Relaxed structures from a DFT study of trisilylamine adsorbed on bare rutile SnO2(110)

They can include metastable forms and reference structures, such as a clean host or a free molecule. Learned potentials proposed many of the starting structures, and made any amorphous part.

A slab (H9NO96Si3Sn48), relaxed in r2SCAN+rVV10 with the first 72 atoms held:
157
Lattice="11.7086 0 0 4.0184 10.9974 0 0 0 34" pbc="T T F"
O 7.163 0.916 5
O 9.784 2.749 5
O 12.405 4.582 5
O 3.318 6.415 5
O 5.939 8.248 5
O 8.56 10.081 5
Sn 5.852 0 6.164
Sn 8.473 1.833 6.164
Sn 11.095 3.666 6.164
Sn 13.716 5.498 6.164
Sn 4.628 7.331 6.164
Sn 7.25 9.164 6.164
O 9.682 0.104 6.285
O 4.644 1.728 6.286
O 12.303 1.937 6.285
O 7.265 3.561 6.286
O 3.216 3.77 6.285
O 9.886 5.394 6.286
O 5.837 5.603 6.285
O 12.507 7.226 6.286
O 8.458 7.436 6.285
O 3.42 9.059 6.286
O 11.079 9.269 6.285
O 6.041 10.892 6.286
Sn 11.706 0 6.57
Sn 2.619 1.833 6.57
Sn 5.24 3.666 6.57
Sn 7.861 5.498 6.57
Sn 10.482 7.331 6.57
Sn 13.104 9.164 6.57
O 7.163 0.916 7.616
O 9.784 2.749 7.616
O 12.405 4.582 7.616
O 3.318 6.415 7.616
O 5.939 8.248 7.616
O 8.56 10.08 7.616
O 11.706 0 8.556
O 2.619 1.833 8.556
O 5.24 3.666 8.556
O 7.861 5.499 8.556
O 10.482 7.332 8.556
O 13.103 9.165 8.556
Sn 7.163 0.916 9.634
Sn 9.784 2.749 9.634
Sn 12.405 4.582 9.634
Sn 3.317 6.415 9.634
Sn 5.939 8.248 9.634
Sn 8.56 10.081 9.634
O 9.226 0.756 9.745
O 5.099 1.077 9.744
O 11.848 2.589 9.745
O 7.72 2.91 9.744
O 2.76 4.421 9.745
O 10.341 4.743 9.744
O 5.381 6.254 9.745
O 12.962 6.576 9.744
O 8.002 8.087 9.745
O 3.875 8.409 9.744
O 10.623 9.92 9.745
O 6.496 10.242 9.744
Sn 1.308 0.916 9.898
Sn 3.929 2.749 9.898
Sn 6.551 4.582 9.898
Sn 9.172 6.415 9.898
Sn 11.793 8.248 9.898
Sn 14.414 10.081 9.898
O 11.706 0 11.166
O 2.619 1.833 11.166
O 5.24 3.666 11.166
O 7.861 5.498 11.166
O 10.482 7.331 11.166
O 13.104 9.164 11.166
O 7.16 0.917 11.733
O 9.77 2.77 11.732
O 12.388 4.602 11.73
O 3.321 6.419 11.731
O 5.956 8.233 11.736
O 8.569 10.06 11.736
Sn 5.85 -0.001 13.003
Sn 8.471 1.832 12.999
Sn 11.093 3.665 12.995
Sn 2.009 5.499 12.991
Sn 4.63 7.335 13.004
Sn 7.25 9.165 13.012
O 9.648 0.168 13.154
O 4.676 1.667 13.161
O 12.262 1.997 13.162
O 7.297 3.507 13.186
Sn 5.226 3.656 13.232
O 3.169 3.823 13.153
O 9.917 5.349 13.231
Sn 7.85 5.491 13.225
O 5.798 5.652 13.191
O 12.547 7.178 13.185
Sn 10.492 7.34 13.223
O 8.426 7.478 13.231
O 3.466 9.009 13.16
Sn 13.117 9.175 13.227
O 11.047 9.323 13.179
O 6.081 10.837 13.172
Sn 0.001 0.005 13.256
Sn 2.615 1.831 13.259
O 12.397 4.591 14.348
O 7.164 0.919 14.361
O 9.777 2.763 14.354
O 3.316 6.404 14.351
O 5.948 8.234 14.362
O 8.574 10.07 14.362
O 11.704 0.023 15.293
O 2.606 1.847 15.298
O 5.197 3.63 15.267
O 7.823 5.449 15.319
O 10.528 7.364 15.307
O 13.14 9.208 15.256
Sn 9.787 2.74 16.338
Sn 12.424 4.559 16.328
Sn 3.318 6.409 16.337
Sn 7.164 0.916 16.35
Sn 5.923 8.267 16.355
Sn 8.568 10.078 16.353
Sn 9.175 6.411 16.507
Sn 6.463 4.522 16.634
O 7.995 8.089 16.624
O 3.889 8.347 16.568
Sn 11.887 8.31 16.625
O 10.598 9.936 16.644
O 6.558 10.185 16.602
O 9.184 0.81 16.663
Sn 1.314 0.913 16.74
O 5.146 1.016 16.66
O 11.797 2.65 16.665
O 7.758 2.892 16.671
O 2.733 4.478 16.653
O 10.359 4.733 16.687
O 5.376 6.3 16.665
O 12.966 6.523 16.674
Sn 14.444 10.101 16.744
Sn 3.906 2.723 16.764
O 2.611 1.814 17.941
O 5.241 3.674 17.92
O 10.435 7.359 17.931
O 13.122 9.148 17.908
O 4.058 10.961 17.931
O 7.891 5.535 17.958
H 5.619 8.594 18.512
H 10.832 6.805 18.615
H 8.678 9.626 18.95
Si 7.929 5.83 19.587
H 4.958 6.675 19.799
Si 5.803 7.89 19.829
N 7.475 7.457 19.968
H 9.325 5.642 20.053
H 6.989 4.891 20.225
Si 8.588 8.783 20.188
H 9.929 8.273 20.536
H 5.402 8.87 20.858
H 8.055 9.663 21.253
